Relaxed structures: Aea2 Si2CN4(100) on Pnna GeAsSe(001)

3 cells of Si2CN4(100) on 2 of GeAsSe(001), with [013] along [100]; the film is strained by +3.4% and −0.7% in the plane and −1.7% along its normal. The learned potential PET-MAD placed the film on the substrate, for up to three pairs of terminations. DFT then relaxed up to 6 Å on each side of the interface, with the rest of the substrate held and the rest of the film rigid, and the same atoms of each slab alone.

The strained slab of Aea2 Si2CN4(100) alone (21 C, 84 N and 42 Si atoms), relaxed in r2SCAN+rVV10:
147
Lattice="10.1823 0 0 0 10.1889 0 0 0 30.72" pbc="T T F"
N 9.838 2.963 6.631
N 3.049 6.359 6.631
N 6.444 9.755 6.631
Si 7.796 0.237 7.203
N 2.5 2.9 7.237
Si 1.008 3.633 7.203
N 5.894 6.297 7.237
Si 4.402 7.029 7.203
N 9.288 9.693 7.237
C 3.289 1.965 7.31
C 6.683 5.361 7.311
C 10.077 8.757 7.31
N 4.103 1.091 7.389
N 7.497 4.487 7.389
N 0.708 7.883 7.389
Si 8.605 3.186 7.73
Si 1.817 6.583 7.73
Si 5.211 9.979 7.73
N 7.671 1.752 8.001
N 0.883 5.148 8.001
N 4.277 8.544 8.002
N 5.889 0.132 9.331
N 9.284 3.529 9.331
N 2.495 6.925 9.331
Si 6.779 1.6 9.507
Si 10.173 4.996 9.507
Si 3.385 8.393 9.507
N 5.77 2.952 9.817
N 9.164 6.348 9.817
N 2.375 9.744 9.817
C 1.5 0.383 9.977
C 4.895 3.78 9.976
C 8.289 7.176 9.976
N 0.658 1.242 10.13
N 4.052 4.639 10.13
N 7.446 8.035 10.13
Si 9.503 2.272 10.497
Si 2.715 5.668 10.497
Si 6.109 9.064 10.497
N 8.042 1.375 10.682
N 1.254 4.771 10.682
N 4.648 8.168 10.682
N 9.74 3.07 12.016
N 2.952 6.466 12.016
N 6.346 9.863 12.016
Si 7.799 0.574 12.197
Si 1.011 3.97 12.197
Si 4.405 7.367 12.197
N 2.291 2.867 12.537
N 5.685 6.264 12.537
N 9.079 9.66 12.537
C 3.2 2.089 12.695
C 6.594 5.485 12.695
C 9.988 8.882 12.695
N 4.141 1.34 12.85
N 7.535 4.737 12.85
N 0.747 8.133 12.85
Si 8.474 3.322 13.176
Si 1.686 6.718 13.176
Si 5.08 10.115 13.176
N 7.579 1.856 13.353
N 0.791 5.252 13.353
N 4.185 8.649 13.353
N 5.887 0.156 14.699
N 9.281 3.552 14.699
N 2.493 6.948 14.699
Si 6.775 1.625 14.876
Si 10.169 5.021 14.876
Si 3.381 8.418 14.876
N 5.838 3.038 15.207
N 9.232 6.434 15.207
N 2.444 9.83 15.207
C 1.501 0.387 15.36
C 4.895 3.783 15.36
C 8.289 7.179 15.36
N 0.601 1.177 15.516
N 3.995 4.573 15.516
N 7.389 7.969 15.516
Si 9.499 2.271 15.854
Si 2.711 5.667 15.854
Si 6.105 9.063 15.854
N 8.04 1.375 16.035
N 1.252 4.772 16.035
N 4.646 8.168 16.035
N 9.74 3.07 17.369
N 2.952 6.466 17.369
N 6.346 9.863 17.369
Si 7.799 0.574 17.551
Si 1.011 3.97 17.551
Si 4.405 7.367 17.551
N 2.291 2.867 17.891
N 5.685 6.264 17.891
N 9.079 9.66 17.891
C 3.2 2.089 18.048
C 6.594 5.485 18.048
C 9.988 8.882 18.048
N 4.141 1.34 18.203
N 7.535 4.737 18.203
N 0.747 8.133 18.203
Si 8.474 3.322 18.53
Si 1.686 6.718 18.53
Si 5.08 10.115 18.53
N 7.579 1.856 18.706
N 0.791 5.252 18.706
N 4.185 8.649 18.706
N 5.899 0.146 20.045
N 9.293 3.542 20.045
N 2.505 6.938 20.045
Si 6.792 1.607 20.232
Si 0.004 5.003 20.232
Si 3.398 8.399 20.232
N 5.787 2.957 20.613
N 9.181 6.353 20.613
N 2.393 9.749 20.613
C 1.516 0.386 20.746
C 4.91 3.783 20.746
C 8.304 7.179 20.746
N 0.678 1.25 20.892
N 4.072 4.646 20.892
N 7.466 8.043 20.892
Si 9.524 2.273 21.211
Si 2.735 5.67 21.211
Si 6.129 9.066 21.211
N 8.058 1.378 21.389
N 1.27 4.775 21.389
N 4.664 8.171 21.389
N 9.688 3.152 22.724
N 2.9 6.548 22.724
N 6.294 9.945 22.724
Si 7.718 0.703 22.994
Si 0.929 4.099 22.994
Si 4.324 7.495 22.994
N 2.228 2.977 23.328
N 5.622 6.373 23.328
N 9.016 9.769 23.328
N 4.059 1.397 23.447
C 3.101 2.165 23.399
N 7.453 4.793 23.447
C 6.495 5.561 23.399
N 0.665 8.19 23.447
C 9.889 8.957 23.399
Si 8.165 3.285 23.498
Si 1.376 6.682 23.498
Si 4.771 10.078 23.498
N 7.474 1.946 24.079
N 0.686 5.342 24.079
N 4.08 8.738 24.079
